Relaxed structures from a DFT study of interstitial O near the interface of SiO2 on Si(001) under 1.5% biaxial compression

They can include metastable forms and reference structures, such as a clean host or a free molecule. Learned potentials proposed many of the starting structures, and made any amorphous part.

A periodic cell (H6O70Si133), relaxed in r2SCAN:
209
Lattice="10.7253 0 0 0 10.7253 0 0.5164 0.1638 30.357" pbc="T T T"
O 8.212 2.676 0.221
O 2.798 8.061 0.153
Si 1.651 6.983 0.625
Si 3.905 9.186 0.623
Si 1.29 1.278 0.7
Si 4.344 4.038 0.654
Si 9.032 8.961 0.747
Si 7.157 1.541 0.781
Si 9.341 3.712 0.825
Si 7.354 7.26 0.76
Si 2.77 5.303 1.877
Si 2.813 0.046 1.976
Si 8.234 5.438 1.968
Si 0.114 8.089 1.994
Si 5.51 8.079 1.957
Si 5.615 2.734 2.086
Si 8.191 10.676 2.114
Si 0.04 2.538 2.205
Si 4.163 6.65 3.283
Si 4.178 1.371 3.362
Si 1.463 4.003 3.357
Si 6.913 4.111 3.425
Si 9.584 6.693 3.408
Si 1.459 9.436 3.372
Si 6.747 9.415 3.438
Si 9.481 1.231 3.571
Si 2.822 2.693 4.742
Si 2.822 8.027 4.671
Si 8.164 8.042 4.734
Si 5.457 0.037 4.808
Si 8.172 2.697 4.813
Si 0.164 5.343 4.781
Si 5.489 5.388 4.759
Si 0.159 10.675 4.867
Si 4.157 4.034 6.129
Si 1.505 6.713 6.116
Si 6.831 6.722 6.141
Si 4.115 9.37 6.117
Si 1.489 1.355 6.155
Si 6.812 1.371 6.171
Si 9.54 4.013 6.164
Si 9.492 9.346 6.17
Si 0.141 2.673 7.541
Si 5.478 2.705 7.53
Si 2.825 5.377 7.512
Si 8.173 5.359 7.502
Si 0.133 8.014 7.508
Si 5.477 8.063 7.507
Si 2.8 10.714 7.514
Si 8.166 10.734 7.52
Si 9.505 1.339 8.914
Si 4.134 1.351 8.872
Si 1.487 4.024 8.888
Si 6.838 4.032 8.899
Si 4.154 6.719 8.905
Si 9.522 6.679 8.881
Si 1.448 9.378 8.887
Si 6.806 9.409 8.89
Si 8.157 8.03 10.212
Si 2.823 2.688 10.267
Si 8.161 2.688 10.291
Si 10.857 5.338 10.256
Si 5.504 5.373 10.27
Si 2.79 8.056 10.274
Si 10.846 10.711 10.276
Si 5.462 10.767 10.254
Si 1.481 1.34 11.627
Si 4.171 4.032 11.648
Si 1.467 6.666 11.635
Si 6.852 6.71 11.639
Si 4.12 9.442 11.628
Si 9.467 9.353 11.601
Si 6.767 1.379 11.662
Si 9.527 4.022 11.659
Si 5.488 8.095 12.935
Si 8.087 10.68 12.939
Si 10.882 2.669 13.001
Si 2.848 5.364 13.027
Si 8.187 5.368 13.038
Si 10.768 7.957 12.953
Si 5.47 2.741 13.106
Si 2.796 10.762 13.057
Si 9.441 1.295 14.23
Si 1.385 9.299 14.244
Si 4.204 6.789 14.341
Si 1.525 3.992 14.39
Si 6.778 9.376 14.387
Si 4.121 1.394 14.494
Si 6.855 4.102 14.48
Si 9.494 6.683 14.475
Si 2.752 8.071 15.648
Si 10.71 10.579 15.554
Si 8.232 2.642 15.7
Si 10.912 5.316 15.761
Si 5.669 5.677 15.797
Si 8.113 8.061 15.803
Si 5.486 10.75 15.787
Si 2.988 2.905 15.916
O 1.055 0.836 16.313
Si 9.947 3.583 16.97
Si 4.146 4.547 17.022
Si 1.75 6.495 17.048
Si 3.894 9.553 17.005
Si 7.12 1.127 17.083
Si 9.256 9.593 17.084
O 2.324 2.555 17.437
Si 6.751 7.044 17.426
Si 0.81 1.954 17.46
O 2.956 5.531 17.577
O 8.198 10.735 17.613
H 2.991 10.495 17.717
O 4.896 3.958 18.336
H 9.548 3.951 18.335
O 6.572 1.912 18.401
O 1.101 7.149 18.387
O 9.83 8.871 18.438
Si 5.192 8.46 18.535
O 11.037 1.194 18.799
O 9.435 6.291 19.045
Si 6.173 3.322 19.072
O 7.435 4.344 19.064
Si 10.464 7.548 19.139
Si 7.857 5.913 19.231
O 5.81 9.693 19.455
O 4.414 7.475 19.602
Si 10.687 1.189 20.377
O 5.725 3.052 20.584
O 9.084 1.16 20.695
O 10.835 7.918 20.667
O 7.595 6.259 20.807
Si 5.437 10.243 20.943
O 4.423 0.779 21.001
O 0.579 2.539 20.982
O 0.588 10.55 21.001
Si 4.299 7.514 21.218
O 3.15 3.032 21.267
Si 4.58 2.33 21.462
Si 10.615 9.21 21.611
O 6.779 10.798 21.627
O 2.807 7.139 21.696
O 4.745 8.994 21.723
O 9.019 9.469 21.69
Si 8.359 0.212 21.809
Si 1.676 3.265 21.905
O 1.375 4.873 21.886
O 5.243 6.377 21.86
Si 6.772 6.014 22.172
Si 2.214 6 22.681
O 6.917 4.524 22.788
O 5.117 2.513 22.984
O 0.468 9.001 23.089
O 8.647 0.81 23.28
O 7.111 7.159 23.329
O 1.526 2.608 23.371
O 3.413 5.207 23.426
O 8.548 7.139 23.618
Si 6.151 3.479 23.781
O 1.376 6.705 23.86
H 1.976 3.004 24.124
Si 0.821 8.126 24.385
O 7.195 2.556 24.585
Si 8 1.163 24.71
O 5.34 4.328 24.896
Si 3.893 5.03 24.95
O 7.021 10.678 25.192
Si 8.785 7.239 25.256
O 10.293 7.769 25.332
O 1.829 8.976 25.302
O 2.777 4.049 25.61
O 3.978 6.45 25.692
O 9.207 1.37 25.761
O 8.618 5.763 25.901
O 7.866 8.298 26.029
O 5.329 8.729 26.03
Si 6.765 9.458 26.227
O 0.746 2.62 26.44
H 3.067 10.702 26.626
Si 4.464 7.561 26.76
Si 2.27 9.485 26.779
Si 9.985 2.165 26.921
Si 2.01 3.495 26.917
O 9.186 3.525 27.29
Si 8.821 5.097 27.362
O 3.173 8.281 27.415
O 3.018 2.539 27.735
O 5.119 4.143 27.749
O 0.998 9.796 27.739
O 6.856 10.051 27.734
O 1.605 4.755 27.837
O 5.34 6.798 27.892
O 5.328 1.444 28.03
O 9.998 5.942 28.106
O 10.134 1.159 28.181
O 7.464 5.242 28.203
Si 4.484 2.775 28.359
Si 5.891 5.392 28.46
Si 6.075 0.233 28.813
Si 10.863 10.595 28.849
Si 0.595 5.438 28.893
O 9.793 9.582 29.528
O 1.379 6.632 29.634
O 5.01 10.038 29.613
H 7.577 7.198 29.686
O 7.114 0.903 29.837
O 4.406 3.017 29.957
O 10.833 4.325 29.952
O 1.056 0.35 30.087
O 5.633 5.313 30.064
H 2.315 2.489 30.174

A periodic cell (H6O70Si133, charge +1, net moment 1 μB), relaxed in r2SCAN:
209
Lattice="10.7253 0 0 0 10.7253 0 0.5164 0.1638 30.357" pbc="T T T"
O 8.219 2.641 0.229
O 2.803 8.048 0.161
Si 1.273 1.251 0.65
Si 4.362 3.998 0.579
Si 1.653 6.959 0.572
Si 3.927 9.168 0.576
Si 7.166 1.487 0.727
Si 7.337 7.222 0.743
Si 9.006 8.927 0.731
Si 9.34 3.702 0.791
Si 2.796 5.284 1.847
Si 2.817 0.034 1.937
Si 8.221 5.412 1.967
Si 0.11 8.064 1.973
Si 5.513 8.062 1.954
Si 5.612 2.692 2.05
Si 8.199 10.651 2.12
Si 0.071 2.546 2.176
Si 4.177 1.348 3.333
Si 1.481 4.005 3.333
Si 4.163 6.635 3.259
Si 1.464 9.42 3.327
Si 6.896 4.077 3.393
Si 9.582 6.675 3.388
Si 6.749 9.398 3.431
Si 9.499 1.235 3.529
Si 2.83 2.682 4.732
Si 2.824 8.018 4.664
Si 8.172 8.028 4.738
Si 5.457 0.029 4.802
Si 8.178 2.687 4.802
Si 0.175 5.337 4.771
Si 5.493 5.375 4.751
Si 0.168 10.663 4.847
Si 1.492 1.345 6.135
Si 4.162 4.026 6.116
Si 9.545 4.01 6.145
Si 1.507 6.708 6.104
Si 6.834 6.709 6.131
Si 4.119 9.364 6.104
Si 6.819 1.362 6.156
Si 9.502 9.344 6.156
Si 0.146 2.669 7.539
Si 5.492 2.703 7.535
Si 2.832 5.373 7.516
Si 8.184 5.352 7.508
Si 0.146 8.014 7.516
Si 5.48 8.058 7.51
Si 2.807 10.71 7.517
Si 8.173 10.73 7.525
Si 9.508 1.344 8.911
Si 4.14 1.353 8.865
Si 1.488 4.025 8.882
Si 6.845 4.035 8.902
Si 4.156 6.722 8.903
Si 9.528 6.681 8.879
Si 1.457 9.381 8.889
Si 6.808 9.409 8.886
Si 8.163 8.033 10.223
Si 2.834 2.694 10.275
Si 8.17 2.693 10.315
Si 10.868 5.343 10.274
Si 5.513 5.384 10.286
Si 2.8 8.06 10.297
Si 10.854 10.719 10.286
Si 5.467 10.769 10.27
Si 1.489 1.351 11.625
Si 4.126 9.449 11.648
Si 9.469 9.365 11.601
Si 6.76 1.396 11.672
Si 4.171 4.049 11.651
Si 9.532 4.037 11.677
Si 1.471 6.677 11.653
Si 6.856 6.727 11.651
Si 8.082 10.683 12.95
Si 10.905 2.678 13.027
Si 10.769 7.978 12.976
Si 5.5 8.107 12.981
Si 5.47 2.767 13.13
Si 2.86 5.377 13.057
Si 8.192 5.39 13.07
Si 2.802 10.78 13.083
Si 9.438 1.309 14.214
Si 1.385 9.325 14.262
Si 1.536 4.011 14.417
Si 4.218 6.793 14.381
Si 6.788 9.4 14.428
Si 4.113 1.432 14.511
Si 6.847 4.135 14.505
Si 9.488 6.722 14.502
Si 10.702 10.608 15.579
Si 8.252 2.666 15.687
Si 2.76 8.092 15.668
Si 10.912 5.345 15.775
Si 5.498 10.805 15.809
Si 5.69 5.708 15.878
Si 8.109 8.082 15.874
Si 3.006 2.939 15.979
O 1.018 0.95 16.252
Si 9.915 3.644 16.994
Si 3.893 9.607 16.987
Si 7.133 1.201 17.109
Si 4.164 4.579 17.12
Si 1.742 6.524 17.073
Si 9.255 9.638 17.143
Si 0.778 2.002 17.473
O 2.302 2.583 17.467
Si 6.774 7.062 17.526
O 2.936 5.55 17.594
O 8.191 10.788 17.623
H 2.961 10.541 17.673
H 9.415 4.029 18.32
O 6.634 2.068 18.372
O 4.903 4.035 18.447
O 1.053 7.183 18.368
Si 5.169 8.506 18.539
O 9.819 8.918 18.486
O 10.973 1.176 18.746
O 9.406 6.347 19.117
Si 6.187 3.395 19.194
Si 10.451 7.584 19.191
O 7.412 4.455 19.275
O 5.791 9.744 19.424
Si 7.844 6.015 19.51
O 4.319 7.528 19.516
Si 10.697 1.201 20.354
O 5.743 2.927 20.638
O 9.11 1.142 20.71
O 10.904 7.961 20.68
O 0.606 2.573 20.875
O 7.684 6.455 21.037
Si 5.475 10.178 20.98
O 0.664 10.589 20.952
O 4.447 0.69 21.125
Si 4.377 7.397 21.159
O 3.171 2.944 21.286
Si 4.595 2.255 21.549
O 5.344 6.187 21.532
Si 10.739 9.26 21.63
O 6.85 10.706 21.613
O 2.869 7.114 21.672
O 4.855 8.87 21.682
O 1.444 4.861 21.81
O 9.149 9.498 21.809
Si 8.408 0.205 21.854
Si 1.688 3.253 21.861
Si 6.811 6.167 22.495
Si 2.256 5.985 22.642
O 6.869 4.538 22.862
O 5.118 2.476 23.061
O 0.708 9.052 23.05
O 8.628 0.87 23.302
O 1.441 2.609 23.319
O 3.449 5.212 23.414
O 8.15 6.74 23.451
O 5.901 7.02 23.6
Si 6.14 3.492 23.837
O 1.345 6.645 23.795
H 1.897 2.989 24.078
Si 0.748 8.051 24.31
Si 7.961 1.156 24.738
O 7.161 2.547 24.674
Si 3.877 5.026 24.947
Si 8.585 7.078 24.944
O 5.291 4.274 24.983
O 10.045 7.765 24.958
O 7.005 10.63 25.168
O 1.652 8.764 25.43
O 2.715 4.037 25.556
O 9.167 1.323 25.813
O 8.64 5.679 25.802
O 3.875 6.402 25.779
O 7.72 8.137 25.841
O 5.234 8.745 26.075
Si 6.734 9.364 26.143
O 0.743 2.559 26.458
H 2.95 10.618 26.535
Si 4.414 7.537 26.779
Si 2.194 9.393 26.802
Si 9.969 2.145 26.928
Si 2.021 3.445 26.873
O 9.201 3.517 27.312
Si 8.844 5.1 27.273
O 3.144 8.256 27.491
O 3.074 2.495 27.656
O 5.197 4.092 27.745
O 6.903 9.956 27.677
O 0.98 9.758 27.824
O 1.646 4.667 27.867
O 5.32 6.775 27.908
O 5.378 1.392 28.017
O 10.044 5.936 28.017
O 10.121 1.162 28.225
O 7.511 5.293 28.165
Si 4.526 2.729 28.3
Si 5.934 5.378 28.413
Si 6.133 0.155 28.737
Si 0.605 5.415 28.83
Si 10.809 10.576 28.867
O 9.716 9.56 29.527
O 1.389 6.608 29.599
O 5.063 9.987 29.585
H 7.564 7.166 29.67
O 7.162 0.822 29.799
O 4.39 2.979 29.914
O 10.806 4.355 29.939
H 2.281 2.398 30.044
O 5.688 5.266 30.039
O 0.945 0.289 30.181

A periodic cell (H6O70Si133, charge +2), relaxed in r2SCAN:
209
Lattice="10.7253 0 0 0 10.7253 0 0.5164 0.1638 30.357" pbc="T T T"
O 8.243 2.642 0.232
O 2.816 8.05 0.172
Si 4.377 3.999 0.585
Si 1.671 6.96 0.597
Si 3.935 9.168 0.606
Si 1.296 1.242 0.665
Si 7.184 1.499 0.747
Si 7.351 7.221 0.748
Si 9.017 8.929 0.74
Si 9.371 3.693 0.8
Si 2.812 5.282 1.86
Si 2.83 0.034 1.964
Si 8.243 5.41 1.965
Si 0.119 8.068 1.984
Si 5.528 8.058 1.967
Si 5.624 2.698 2.061
Si 8.21 10.651 2.131
Si 0.087 2.533 2.19
Si 4.19 1.354 3.346
Si 1.492 4.002 3.34
Si 4.175 6.635 3.27
Si 1.469 9.421 3.342
Si 6.911 4.084 3.397
Si 9.591 6.677 3.395
Si 6.758 9.4 3.441
Si 9.507 1.234 3.543
Si 2.839 2.683 4.745
Si 2.831 8.017 4.675
Si 8.179 8.027 4.747
Si 5.465 0.03 4.813
Si 8.184 2.689 4.811
Si 0.182 5.335 4.776
Si 5.504 5.376 4.76
Si 0.174 10.662 4.862
Si 1.496 1.348 6.144
Si 4.168 4.031 6.123
Si 1.509 6.709 6.111
Si 6.837 6.713 6.14
Si 4.121 9.368 6.111
Si 6.822 1.365 6.164
Si 9.55 4.013 6.151
Si 9.504 9.345 6.165
Si 0.146 2.671 7.547
Si 5.492 2.705 7.543
Si 2.833 5.375 7.523
Si 8.186 5.354 7.516
Si 0.147 8.014 7.524
Si 5.48 8.061 7.518
Si 2.809 10.711 7.527
Si 8.173 10.732 7.534
Si 9.506 1.347 8.917
Si 4.136 1.359 8.872
Si 1.487 4.029 8.887
Si 6.843 4.038 8.905
Si 4.151 6.727 8.908
Si 9.525 6.686 8.886
Si 1.454 9.384 8.894
Si 6.804 9.413 8.891
Si 8.157 8.037 10.229
Si 2.827 2.699 10.284
Si 8.165 2.695 10.32
Si 10.863 5.345 10.279
Si 5.509 5.388 10.286
Si 2.791 8.061 10.304
Si 10.849 10.721 10.292
Si 5.463 10.773 10.275
Si 1.476 1.358 11.632
Si 9.461 9.37 11.606
Si 4.116 9.455 11.646
Si 6.755 1.398 11.677
Si 9.523 4.043 11.679
Si 4.166 4.058 11.651
Si 1.459 6.679 11.66
Si 6.849 6.729 11.654
Si 10.885 2.684 13.031
Si 10.748 7.976 12.982
Si 5.487 8.109 12.972
Si 8.078 10.689 12.958
Si 5.465 2.777 13.125
Si 2.85 5.38 13.06
Si 8.183 5.393 13.073
Si 2.789 10.783 13.078
Si 9.419 1.321 14.232
Si 1.369 9.325 14.253
Si 1.518 4.015 14.416
Si 4.203 6.805 14.377
Si 6.777 9.393 14.42
Si 4.104 1.44 14.492
Si 6.841 4.137 14.51
Si 9.466 6.721 14.516
Si 10.686 10.605 15.569
Si 8.235 2.678 15.719
Si 2.743 8.104 15.663
Si 5.495 0.093 15.774
Si 10.907 5.355 15.78
Si 5.668 5.706 15.862
Si 8.075 8.078 15.888
Si 2.983 2.93 15.961
O 1.017 0.917 16.265
Si 3.876 9.65 16.946
Si 9.932 3.639 16.994
Si 7.108 1.186 17.111
Si 4.135 4.573 17.081
Si 1.738 6.536 17.075
Si 9.236 9.637 17.128
Si 0.778 1.989 17.464
O 2.303 2.568 17.462
Si 6.704 7.069 17.543
O 2.93 5.555 17.595
H 2.959 10.584 17.647
O 8.175 10.782 17.629
O 6.555 1.982 18.409
O 4.877 4.013 18.405
H 9.507 4.007 18.35
O 1.065 7.194 18.389
Si 5.093 8.538 18.51
O 9.813 8.927 18.478
O 10.964 1.184 18.752
Si 6.161 3.372 19.136
O 7.422 4.395 19.128
O 9.403 6.343 19.052
Si 10.439 7.59 19.164
Si 7.856 5.942 19.396
O 5.776 9.708 19.448
O 4.085 7.67 19.479
Si 10.678 1.191 20.351
O 5.74 3.068 20.64
O 9.088 1.131 20.714
O 10.814 7.942 20.687
O 0.599 2.549 20.902
O 0.63 10.566 20.943
O 4.468 0.794 21.042
O 7.776 6.182 21.008
Si 5.439 10.233 20.959
Si 4.121 7.597 21.098
O 3.166 3.015 21.328
O 5.159 6.334 21.358
Si 4.605 2.338 21.523
Si 10.7 9.251 21.631
O 6.817 10.684 21.64
O 2.7 7.199 21.722
O 4.681 8.994 21.689
O 1.373 4.867 21.837
Si 8.378 0.217 21.867
Si 1.661 3.26 21.882
O 9.118 9.506 21.87
Si 7.252 5.942 22.52
Si 2.165 5.999 22.67
O 5.766 6.657 22.666
O 7.134 4.375 22.927
O 5.164 2.502 23.037
O 0.699 9.035 23.038
O 8.577 0.932 23.298
O 1.426 2.612 23.341
O 3.412 5.253 23.383
O 8.116 6.777 23.593
Si 6.198 3.431 23.876
O 1.273 6.63 23.857
H 1.894 2.973 24.101
Si 0.753 8.085 24.332
Si 7.986 1.124 24.781
O 7.093 2.468 24.809
O 5.353 4.383 24.878
Si 3.89 5.051 24.902
O 10.041 7.865 25.006
Si 8.645 7.092 25.085
O 7.101 10.546 25.193
O 1.691 8.803 25.412
O 2.783 4.043 25.556
O 3.936 6.447 25.694
O 9.224 1.321 25.805
O 8.75 5.652 25.827
O 7.712 8.066 25.975
O 5.261 8.739 26.066
Si 6.76 9.343 26.217
O 0.773 2.592 26.438
H 2.981 10.622 26.577
Si 4.429 7.534 26.773
Si 2.215 9.398 26.814
Si 10.017 2.139 26.934
Si 2.056 3.463 26.871
O 9.223 3.491 27.336
Si 8.886 5.072 27.32
O 3.153 8.236 27.476
O 3.09 2.497 27.652
O 5.218 4.079 27.719
O 6.907 9.95 27.728
O 1.677 4.693 27.85
O 0.988 9.73 27.823
O 5.324 6.754 27.885
O 5.386 1.385 28.017
O 7.52 5.292 28.141
O 10.065 5.92 28.066
O 10.18 1.156 28.218
Si 4.541 2.725 28.303
Si 5.944 5.363 28.407
Si 6.131 0.166 28.778
Si 0.645 5.405 28.857
Si 10.841 10.563 28.88
O 9.732 9.568 29.534
O 1.42 6.602 29.616
O 5.056 10 29.61
H 7.572 7.169 29.675
O 7.166 0.842 29.817
O 4.405 2.986 29.909
O 10.858 4.322 29.945
O 5.7 5.259 30.026
H 2.304 2.394 30.063
O 0.993 0.273 30.178

A periodic cell (H6O70Si133, charge +2), relaxed in r2SCAN:
209
Lattice="10.7253 0 0 0 10.7253 0 0.5164 0.1638 30.357" pbc="T T T"
O 8.22 2.658 0.23
O 2.791 8.055 0.163
Si 4.337 4.027 0.619
Si 1.641 6.972 0.594
Si 3.904 9.179 0.6
Si 1.275 1.25 0.663
Si 7.154 1.524 0.749
Si 7.339 7.233 0.734
Si 9.013 8.941 0.711
Si 9.351 3.701 0.805
Si 2.77 5.296 1.877
Si 2.805 0.039 1.966
Si 8.225 5.422 1.963
Si 0.098 8.08 1.984
Si 5.508 8.063 1.951
Si 5.604 2.719 2.073
Si 8.189 10.658 2.108
Si 0.059 2.529 2.193
Si 4.174 1.357 3.345
Si 1.465 3.997 3.346
Si 4.157 6.643 3.268
Si 1.452 9.424 3.346
Si 6.9 4.095 3.403
Si 9.576 6.682 3.394
Si 6.744 9.4 3.425
Si 9.481 1.228 3.54
Si 2.821 2.682 4.745
Si 2.817 8.019 4.677
Si 8.162 8.03 4.741
Si 5.454 0.028 4.805
Si 8.168 2.688 4.812
Si 0.162 5.335 4.779
Si 5.486 5.382 4.759
Si 0.154 10.662 4.862
Si 1.483 1.342 6.143
Si 4.156 4.026 6.119
Si 1.499 6.702 6.109
Si 6.827 6.711 6.136
Si 4.114 9.364 6.11
Si 6.81 1.358 6.161
Si 9.537 4.006 6.154
Si 9.491 9.339 6.163
Si 0.137 2.663 7.548
Si 5.48 2.698 7.539
Si 8.172 5.349 7.514
Si 2.823 5.367 7.522
Si 0.136 8.007 7.521
Si 5.472 8.054 7.518
Si 2.799 10.706 7.525
Si 8.163 10.725 7.532
Si 4.131 1.347 8.87
Si 9.502 1.332 8.915
Si 1.484 4.014 8.887
Si 6.836 4.025 8.902
Si 4.15 6.711 8.906
Si 9.519 6.673 8.883
Si 1.448 9.371 8.89
Si 6.802 9.4 8.892
Si 8.155 8.022 10.231
Si 2.823 2.682 10.286
Si 8.16 2.681 10.313
Si 10.858 5.33 10.273
Si 5.503 5.367 10.29
Si 2.79 8.047 10.296
Si 10.845 10.705 10.293
Si 5.46 10.761 10.271
Si 1.477 1.336 11.635
Si 1.465 6.658 11.647
Si 9.464 9.348 11.612
Si 4.117 9.437 11.639
Si 6.76 1.378 11.672
Si 4.169 4.028 11.659
Si 9.525 4.019 11.67
Si 6.85 6.705 11.652
Si 10.883 2.662 13.031
Si 10.766 7.951 12.976
Si 5.486 8.089 12.963
Si 8.081 10.675 12.959
Si 5.468 2.738 13.133
Si 2.846 5.356 13.053
Si 8.186 5.363 13.066
Si 2.793 10.758 13.08
Si 9.43 1.294 14.242
Si 1.384 9.296 14.258
Si 1.521 3.988 14.413
Si 4.198 6.783 14.361
Si 6.777 9.374 14.409
Si 4.114 1.392 14.509
Si 6.853 4.1 14.503
Si 9.492 6.68 14.497
Si 10.706 10.577 15.575
Si 8.234 2.638 15.731
Si 2.747 8.068 15.673
Si 10.909 5.312 15.793
Si 5.667 5.679 15.825
Si 8.114 8.061 15.831
Si 5.48 10.747 15.811
Si 2.99 2.902 15.949
O 1.049 0.863 16.289
Si 9.946 3.581 17.004
Si 3.887 9.553 17.023
Si 7.113 1.126 17.112
Si 4.146 4.548 17.057
Si 1.744 6.497 17.081
Si 9.258 9.594 17.12
Si 6.752 7.043 17.449
Si 0.808 1.943 17.48
O 2.323 2.545 17.456
O 2.951 5.53 17.592
O 8.189 10.73 17.626
H 2.972 10.497 17.718
O 6.561 1.914 18.416
H 9.548 3.948 18.368
O 4.896 3.959 18.361
O 1.098 7.155 18.41
O 9.83 8.869 18.462
Si 5.189 8.464 18.562
O 11.023 1.149 18.787
O 9.434 6.289 19.049
Si 6.174 3.323 19.102
O 7.438 4.342 19.062
Si 10.461 7.546 19.173
Si 7.862 5.905 19.258
O 5.8 9.707 19.458
O 4.417 7.47 19.611
Si 10.687 1.178 20.378
O 5.734 3.053 20.609
O 9.085 1.161 20.692
O 10.826 7.914 20.696
O 7.593 6.252 20.822
O 0.594 2.542 20.93
O 4.418 0.785 21.01
Si 5.431 10.251 20.957
O 0.588 10.545 21.01
Si 4.297 7.514 21.234
O 3.155 3.044 21.266
Si 4.577 2.334 21.481
Si 10.61 9.215 21.636
O 6.778 10.807 21.627
O 2.801 7.143 21.695
O 4.746 8.996 21.727
O 9.014 9.477 21.703
Si 8.357 0.222 21.814
Si 1.67 3.268 21.882
O 1.368 4.876 21.864
O 5.242 6.378 21.871
Si 6.769 6.013 22.192
Si 2.202 5.998 22.671
O 6.916 4.525 22.805
O 5.11 2.514 23.003
O 0.459 9.009 23.114
O 8.641 0.832 23.28
O 1.495 2.601 23.34
O 7.116 7.167 23.336
O 3.401 5.206 23.418
O 8.556 7.134 23.615
Si 6.146 3.481 23.798
O 1.36 6.696 23.851
H 1.958 2.978 24.094
Si 0.816 8.113 24.393
O 7.182 2.557 24.612
Si 7.984 1.161 24.71
O 5.331 4.34 24.905
Si 3.877 5.026 24.94
O 7.008 10.666 25.176
Si 8.787 7.229 25.252
O 1.834 8.953 25.313
O 10.296 7.752 25.351
O 2.768 4.029 25.592
O 3.942 6.438 25.705
O 9.183 1.347 25.78
O 8.609 5.751 25.898
O 7.864 8.285 26.026
O 5.322 8.71 26.01
Si 6.758 9.441 26.199
O 0.733 2.599 26.427
H 3.058 10.706 26.625
Si 4.454 7.553 26.749
Si 2.275 9.479 26.777
Si 9.975 2.153 26.915
Si 1.997 3.478 26.89
O 9.187 3.515 27.304
Si 8.811 5.084 27.351
O 3.186 8.29 27.433
O 3 2.526 27.727
O 5.106 4.133 27.746
O 6.843 10.034 27.716
O 1.593 4.737 27.819
O 1.006 9.783 27.751
O 5.336 6.793 27.887
O 5.319 1.439 28.028
O 9.98 5.935 28.113
O 10.137 1.159 28.193
O 7.459 5.225 28.208
Si 4.466 2.766 28.338
Si 5.885 5.385 28.438
Si 6.071 0.222 28.781
Si 10.847 10.578 28.833
Si 0.588 5.428 28.863
O 9.763 9.559 29.502
O 1.379 6.621 29.615
O 5.01 10.035 29.609
H 7.556 7.168 29.664
O 7.114 0.885 29.819
O 4.378 3.007 29.948
O 10.845 4.327 29.953
O 1.004 0.298 30.125
H 2.29 2.435 30.104
O 5.626 5.306 30.054
